Relaxed structures: P4/nmm LaOBr(001) on Im-3 IrP3(100)

4 cells of LaOBr(001) on 1 of IrP3(100), with [010] along [001]; the film is strained by −3.2% and −3.2% in the plane and +5.4% along its normal. The learned potential PET-MAD placed the film on the substrate, for up to three pairs of terminations. DFT then relaxed up to 6 Å on each side of the interface, with the rest of the substrate held and the rest of the film rigid, and the same atoms of each slab alone.

The interface (24 Br, 24 Ir, 24 La, 24 O and 72 P atoms), relaxed in r2SCAN+rVV10:
168
Lattice="8.0195 0 0 0 8.0195 0 0 0 60.48" pbc="T T F"
P 8.014 2.872 6.946
P 8.017 5.144 6.941
P 2.932 0 7.608
P 5.08 0.001 7.608
P 4.004 2.99 7.857
P 4.005 5.03 7.86
Ir 1.95 2.015 8.379
Ir 6.06 2.014 8.381
Ir 1.949 6.005 8.379
Ir 6.061 6.006 8.382
P 8.017 1.093 9.216
P 8.016 6.927 9.212
P 1.126 4.01 9.25
P 6.882 4.009 9.25
P 2.884 1.181 10.322
P 5.126 1.181 10.323
P 2.885 6.838 10.323
P 5.126 6.838 10.325
P 0.001 1.115 11.54
P 1.169 4.01 11.474
P 6.849 4.011 11.473
P 0 6.907 11.54
Ir 2.005 2.005 12.344
Ir 6.015 2.005 12.344
Ir 2.005 6.015 12.344
Ir 6.015 6.015 12.344
P 2.841 0 13.234
P 5.178 0 13.234
P 4.01 2.895 13.18
P 4.01 5.125 13.18
P 1.115 2.841 14.349
P 6.904 2.841 14.349
P 1.115 5.178 14.349
P 6.904 5.178 14.349
P 2.841 0 15.464
P 5.178 0 15.464
P 4.01 2.895 15.517
P 4.01 5.125 15.517
Ir 2.005 2.005 16.354
Ir 6.015 2.005 16.354
Ir 2.005 6.015 16.354
Ir 6.015 6.015 16.354
P 0 1.115 17.19
P 1.169 4.01 17.243
P 6.851 4.01 17.243
P 0 6.904 17.19
P 2.895 1.169 18.359
P 5.125 1.169 18.359
P 2.895 6.851 18.359
P 5.125 6.851 18.359
P 0 1.115 19.527
P 1.169 4.01 19.474
P 6.851 4.01 19.474
P 0 6.904 19.527
Ir 2.005 2.005 20.363
Ir 6.015 2.005 20.363
Ir 2.005 6.015 20.363
Ir 6.015 6.015 20.363
P 4.01 2.895 21.2
P 4.01 5.125 21.2
P 2.841 0 21.253
P 5.178 0 21.253
P 1.115 2.841 22.368
P 6.904 2.841 22.368
P 1.115 5.178 22.368
P 6.904 5.178 22.368
P 2.841 0 23.483
P 5.178 0 23.483
P 4.01 2.895 23.537
P 4.01 5.125 23.537
Ir 2.005 2.005 24.373
Ir 6.015 2.005 24.373
Ir 2.005 6.015 24.373
Ir 6.015 6.015 24.373
P 0 1.114 25.18
P 1.165 4.01 25.233
P 6.854 4.01 25.233
P 0 6.905 25.18
P 2.885 1.174 26.401
P 5.134 1.175 26.401
P 2.885 6.846 26.401
P 5.134 6.847 26.4
P 0 1.095 27.499
P 1.134 4.01 27.468
P 6.886 4.01 27.468
P 0 6.923 27.498
Ir 1.942 2.01 28.364
Ir 6.077 2.011 28.365
Ir 1.942 6.008 28.363
Ir 6.077 6.008 28.362
P 4.009 2.998 28.928
P 4.01 5.02 28.926
P 2.928 0 29.149
P 5.092 0 29.148
P 0 2.913 29.764
P -0.001 5.105 29.766
Br 2.068 3.973 32.402
Br 5.947 3.973 32.401
Br 1.988 7.984 32.358
Br 6.026 7.984 32.358
La 4.007 1.97 33.991
La 8.017 1.971 33.977
La 4.007 5.977 33.99
La 8.017 5.977 33.978
O 1.998 1.967 35.23
O 6.016 1.967 35.23
O 4.007 3.974 35.249
O 8.017 3.974 35.223
O 1.998 5.98 35.23
O 6.016 5.98 35.23
O 4.007 7.983 35.233
O 8.017 7.983 35.221
La 2 3.974 36.483
La 6.014 3.974 36.484
La 2 7.984 36.482
La 6.014 7.984 36.482
Br 4.007 1.969 38.05
Br 8.017 1.969 38.05
Br 4.007 5.979 38.05
Br 8.017 5.979 38.05
Br 2.002 3.974 40.236
Br 6.012 3.974 40.236
Br 2.002 7.984 40.236
Br 6.012 7.984 40.236
La 4.007 1.969 41.794
La 8.017 1.969 41.794
La 4.007 5.979 41.794
La 8.017 5.979 41.794
O 2.002 1.97 43.043
O 6.012 1.97 43.043
O 4.007 3.973 43.045
O 8.017 3.973 43.045
O 2.002 5.979 43.043
O 6.012 5.979 43.043
O 4.007 7.983 43.045
O 8.017 7.983 43.045
La 2.002 3.974 44.294
La 6.012 3.974 44.294
La 2.002 7.984 44.294
La 6.012 7.984 44.294
Br 4.007 1.969 45.851
Br 8.017 1.969 45.851
Br 4.007 5.979 45.851
Br 8.017 5.979 45.851
Br 2.002 3.974 48.037
Br 6.012 3.974 48.037
Br 2.002 7.984 48.037
Br 6.012 7.984 48.037
La 4.007 1.97 49.594
La 8.017 1.97 49.594
La 4.007 5.98 49.594
La 8.017 5.98 49.594
O 2.007 1.971 50.849
O 6.017 1.971 50.849
O 2.007 5.981 50.849
O 6.017 5.981 50.849
O 0.002 3.976 50.851
O 4.011 3.976 50.851
O 0.002 7.986 50.851
O 4.011 7.986 50.851
La 2.003 3.975 52.103
La 6.013 3.975 52.103
La 2.003 7.985 52.103
La 6.013 7.985 52.103
Br 4.006 1.972 53.743
Br 8.016 1.972 53.743
Br 4.006 5.982 53.743
Br 8.016 5.982 53.743

The strained slab of P4/nmm LaOBr(001) alone (24 Br, 24 La and 24 O atoms), relaxed in r2SCAN+rVV10:
72
Lattice="8.0195 0 0 0 8.0195 0 0 0 34.56" pbc="T T F"
Br 2.001 3.971 6.576
Br 6.011 3.971 6.576
Br 2.001 7.981 6.576
Br 6.011 7.981 6.577
La 4.005 1.966 8.215
La 8.015 1.966 8.215
La 4.005 5.976 8.216
La 8.015 5.976 8.215
O 2.001 1.966 9.467
O 6.011 1.966 9.467
O 4.006 3.971 9.467
O 8.016 3.971 9.467
O 2.002 5.976 9.467
O 6.011 5.976 9.467
O 4.006 7.981 9.467
O 8.016 7.981 9.467
La 2.001 3.971 10.718
La 6.011 3.972 10.718
La 2.001 7.981 10.718
La 6.011 7.981 10.718
Br 4.005 1.966 12.288
Br 8.015 1.966 12.288
Br 4.005 5.976 12.288
Br 8.015 5.976 12.288
Br 2 3.971 14.473
Br 6.01 3.971 14.473
Br 2 7.981 14.473
Br 6.01 7.981 14.473
La 4.005 1.966 16.032
La 8.015 1.966 16.032
La 4.005 5.976 16.032
La 8.015 5.976 16.032
O 2 1.967 17.281
O 6.01 1.967 17.281
O 4.005 3.97 17.282
O 8.015 3.97 17.282
O 2 5.976 17.281
O 6.01 5.976 17.281
O 4.005 7.98 17.282
O 8.015 7.98 17.282
La 2 3.971 18.532
La 6.01 3.971 18.532
La 2 7.981 18.532
La 6.01 7.981 18.532
Br 4.005 1.966 20.089
Br 8.015 1.966 20.089
Br 4.005 5.976 20.089
Br 8.015 5.976 20.089
Br 2 3.971 22.275
Br 6.01 3.971 22.275
Br 2 7.981 22.275
Br 6.01 7.981 22.275
La 4.005 1.967 23.832
La 8.015 1.967 23.832
La 4.005 5.977 23.832
La 8.015 5.977 23.832
O 2.005 1.968 25.087
O 6.015 1.968 25.087
O 0 3.973 25.089
O 4.009 3.973 25.089
O 2.005 5.978 25.087
O 6.015 5.978 25.087
O 0 7.982 25.089
O 4.009 7.982 25.089
La 2.001 3.972 26.341
La 6.011 3.972 26.341
La 2.001 7.982 26.341
La 6.011 7.982 26.341
Br 4.005 1.969 27.981
Br 8.014 1.969 27.981
Br 4.005 5.979 27.981
Br 8.014 5.979 27.981
